Relaxed surfaces of LiHfRh4Ga2 (P4/mmm)

Miller indices refer to the conventional cell with roughly a = 4.3 Å, c = 6.1 Å. A slab's termination, or an adsorbate's site, needn't be the most stable one. Unless it was free, the lattice is the bulk crystal's, which may come from another functional.

A (001) slab (6 Ga, 3 Hf, 3 Li and 12 Rh atoms), relaxed in r2SCAN with the first 12 atoms held:
24
Lattice="4.2992 0 0 0 4.2992 0 0 0 31.7416" pbc="T T F"
Rh 2.15 0 12.107
Rh 0 2.15 12.107
Li 0 0 13.567
Ga 2.15 2.15 13.567
Rh 2.15 0 15.028
Rh 0 2.15 15.028
Ga 0 0 16.601
Hf 2.15 2.15 16.601
Rh 2.15 0 18.174
Rh 0 2.15 18.174
Li 0 0 19.635
Ga 2.15 2.15 19.635
Li 0 0 7.314
Ga 2.15 2.15 7.63
Rh 2.15 0 8.913
Rh 0 2.15 8.913
Ga 0 0 10.513
Hf 2.15 2.15 10.561
Rh 2.15 0 21.068
Rh 0 2.15 21.068
Ga 0 0 22.664
Hf 2.15 2.15 22.687
Rh 2.15 0 24.109
Rh 0 2.15 24.109

A (100) slab (6 Ga, 3 Hf, 3 Li and 12 Rh atoms), relaxed in r2SCAN with the first 8 atoms held:
24
Lattice="4.2992 0 0 0 6.0675 0 0 0 25.7479" pbc="T T F"
Li 0 0 11.799
Rh 2.15 1.461 11.799
Ga 0 3.034 11.799
Rh 2.15 4.607 11.799
Ga 2.15 0 13.949
Rh 0 1.461 13.949
Hf 2.15 3.034 13.949
Rh 0 4.607 13.949
Li 0 0 7.262
Ga 0 3.034 7.498
Rh 2.15 1.546 7.605
Rh 2.15 4.521 7.605
Ga 2.15 0 9.601
Rh 0 1.443 9.654
Hf 2.15 3.034 9.653
Rh 0 4.624 9.654
Li 0 0 16.022
Rh 2.15 1.485 16.124
Ga 0 3.034 16.088
Rh 2.15 4.582 16.124
Rh 0 1.425 18.089
Rh 0 4.643 18.089
Hf 2.15 3.034 18.321
Ga 2.15 0 18.355

A (112) slab (10 Ga, 5 Hf, 5 Li and 20 Rh atoms), relaxed in r2SCAN:
40
Lattice="6.08 0 0 0 8.5895 0 0 0 23.6689" pbc="T T F"
Li 3.04 6.325 7.235
Ga 0 2.125 7.468
Hf 3.04 2.245 7.505
Ga 0 6.458 7.5
Rh 1.504 0.026 7.594
Rh 4.575 0.026 7.594
Rh 1.397 4.249 7.759
Rh 4.683 4.249 7.759
Rh 1.541 6.409 9.628
Rh 4.539 6.409 9.628
Hf 0 0.005 9.682
Ga 3.04 0.002 9.67
Rh 1.538 2.179 9.731
Rh 4.542 2.179 9.731
Ga 3.04 4.304 9.676
Li 0 4.3 9.807
Ga 0 2.134 11.834
Li 3.04 2.134 11.834
Rh 1.536 4.237 11.806
Rh 4.544 4.237 11.806
Ga 0 6.429 11.834
Hf 3.04 6.429 11.834
Rh 1.536 0.032 11.863
Rh 4.544 0.032 11.863
Rh 1.538 2.089 13.938
Rh 4.542 2.089 13.938
Li 0 8.558 13.862
Hf 0 4.264 13.987
Ga 3.04 4.267 13.999
Rh 1.541 6.449 14.041
Rh 4.539 6.449 14.041
Ga 3.04 8.554 13.993
Rh 1.397 0.019 15.91
Rh 4.683 0.019 15.91
Rh 1.504 4.243 16.075
Rh 4.575 4.243 16.075
Hf 3.04 2.024 16.164
Ga 0 2.143 16.201
Ga 0 6.4 16.169
Li 3.04 6.533 16.434

A (113) slab (28 Ga, 14 Hf, 14 Li and 56 Rh atoms), relaxed in r2SCAN:
112
Lattice="6.08 0 0 0 21.9078 0 0 0 26.7871" pbc="T T F"
Li 0 21.831 7.293
Ga 3.04 0.195 7.559
Rh 1.518 2.139 8.01
Rh 4.562 2.139 8.01
Rh 1.555 13.164 8.057
Rh 4.524 13.164 8.057
Ga 3.04 4.206 8.292
Ga 0 15.172 8.326
Hf 0 4.331 8.355
Hf 3.04 15.271 8.356
Li 0 8.364 8.825
Li 3.04 19.29 8.774
Rh 1.639 6.223 8.983
Rh 4.441 6.223 8.983
Rh 1.4 17.167 9
Rh 4.68 17.167 9
Ga 3.04 8.397 9.117
Ga 0 19.32 9.134
Rh 1.512 21.399 9.463
Rh 4.568 21.399 9.463
Rh 1.572 10.471 9.565
Rh 4.508 10.471 9.565
Ga 0 1.665 10.024
Hf 3.04 1.683 10.045
Hf 0 12.586 10.017
Ga 3.04 12.623 10.061
Rh 1.502 3.809 10.515
Rh 4.578 3.809 10.515
Rh 1.531 14.74 10.528
Rh 4.549 14.74 10.528
Ga 0 5.898 10.89
Ga 3.04 16.839 10.895
Li 3.04 5.873 11.015
Li 0 16.816 11.026
Rh 1.493 7.982 11.215
Rh 4.587 7.982 11.215
Rh 1.546 18.943 11.213
Rh 4.534 18.943 11.213
Ga 0 10.098 11.648
Ga 3.04 21.048 11.644
Hf 3.04 10.106 11.662
Hf 0 21.047 11.654
Rh 1.516 1.278 12.167
Rh 4.564 1.278 12.167
Rh 1.514 12.248 12.201
Rh 4.566 12.248 12.201
Li 0 3.355 12.551
Ga 3.04 3.369 12.557
Ga 0 14.321 12.568
Li 3.04 14.308 12.567
Rh 1.503 5.427 12.967
Rh 4.576 5.427 12.967
Rh 1.535 16.372 12.97
Rh 4.545 16.372 12.97
Hf 0 7.572 13.394
Ga 3.04 7.572 13.394
Ga 0 18.526 13.394
Hf 3.04 18.526 13.394
Rh 1.503 9.718 13.821
Rh 4.576 9.718 13.821
Rh 1.535 20.68 13.817
Rh 4.545 20.68 13.817
Ga 0 0.823 14.219
Li 3.04 0.836 14.22
Li 0 11.79 14.236
Ga 3.04 11.776 14.23
Rh 1.514 2.897 14.587
Rh 4.566 2.897 14.587
Rh 1.516 13.867 14.62
Rh 4.564 13.867 14.62
Ga 0 5.047 15.139
Hf 3.04 5.038 15.125
Hf 0 16.005 15.134
Ga 3.04 16.005 15.143
Rh 1.493 7.163 15.573
Rh 4.587 7.163 15.573
Rh 1.546 18.109 15.574
Rh 4.534 18.109 15.574
Li 3.04 9.271 15.772
Li 0 20.236 15.762
Ga 0 9.247 15.897
Ga 3.04 20.214 15.892
Rh 1.531 0.405 16.26
Rh 4.549 0.405 16.26
Rh 1.502 11.336 16.272
Rh 4.578 11.336 16.272
Ga 3.04 2.521 16.726
Hf 3.04 13.461 16.742
Hf 0 2.559 16.77
Ga 0 13.479 16.763
Rh 1.572 4.674 17.222
Rh 4.508 4.674 17.222
Rh 1.512 15.654 17.324
Rh 4.568 15.654 17.324
Ga 3.04 6.748 17.67
Ga 0 17.732 17.654
Rh 1.639 8.921 17.804
Rh 4.441 8.921 17.804
Rh 1.4 19.885 17.787
Rh 4.68 19.885 17.787
Li 0 6.781 17.962
Li 3.04 17.762 18.013
Hf 0 10.813 18.432
Hf 3.04 21.781 18.431
Ga 3.04 10.939 18.496
Ga 0 21.881 18.461
Rh 1.555 1.981 18.73
Rh 4.524 1.981 18.73
Rh 1.518 13.006 18.777
Rh 4.562 13.006 18.777
Ga 3.04 14.95 19.228
Li 0 15.222 19.495

A (111) slab (16 Ga, 8 Hf, 8 Li and 32 Rh atoms), relaxed in r2SCAN:
64
Lattice="6.08 0 0 0 13.5729 0 0 0 25.8717" pbc="T T F"
Li 0 13.511 7.332
Ga 3.04 13.371 7.698
Rh 1.573 11.526 8.398
Rh 4.507 11.526 8.398
Rh 1.423 4.801 8.454
Rh 4.657 4.801 8.454
Hf 3.04 2.868 8.748
Hf 0 9.496 8.774
Ga 3.04 9.476 8.779
Ga 0 2.761 8.856
Rh 1.512 0.743 9.43
Rh 4.568 0.743 9.43
Rh 1.549 7.476 9.49
Rh 4.531 7.476 9.49
Ga 3.04 5.468 10.246
Ga 0 12.279 10.186
Li 3.04 12.267 10.314
Li 0 5.489 10.365
Rh 1.538 3.427 10.927
Rh 4.542 3.427 10.927
Rh 1.489 10.205 10.901
Rh 4.591 10.205 10.901
Ga 3.04 1.34 11.53
Ga 0 8.104 11.535
Hf 3.04 8.152 11.529
Hf 0 1.369 11.569
Rh 1.495 12.839 12.248
Rh 4.585 12.839 12.248
Rh 1.538 6.049 12.285
Rh 4.542 6.049 12.285
Li 3.04 4.064 12.948
Li 0 10.849 12.924
Ga 3.04 10.849 12.914
Ga 0 4.064 12.958
Rh 1.545 2.073 13.623
Rh 4.535 2.073 13.623
Rh 1.502 8.864 13.587
Rh 4.578 8.864 13.587
Ga 0 -0.001 14.342
Hf 0 6.76 14.343
Ga 3.04 6.808 14.337
Hf 3.04 13.543 14.303
Rh 1.502 11.486 14.945
Rh 4.578 11.486 14.945
Rh 1.551 4.707 14.971
Rh 4.529 4.707 14.971
Li 3.04 9.424 15.506
Li 0 2.645 15.558
Ga 0 9.444 15.626
Ga 3.04 2.633 15.686
Rh 1.528 0.596 16.442
Rh 4.552 0.596 16.442
Rh 1.491 7.436 16.381
Rh 4.589 7.436 16.381
Ga 3.04 12.151 17.015
Ga 0 5.436 17.093
Hf 3.04 5.416 17.098
Hf 0 12.045 17.123
Rh 1.617 10.111 17.418
Rh 4.463 10.111 17.418
Rh 1.467 3.386 17.474
Rh 4.613 3.386 17.474
Ga 0 1.542 18.174
Li 3.04 1.401 18.54
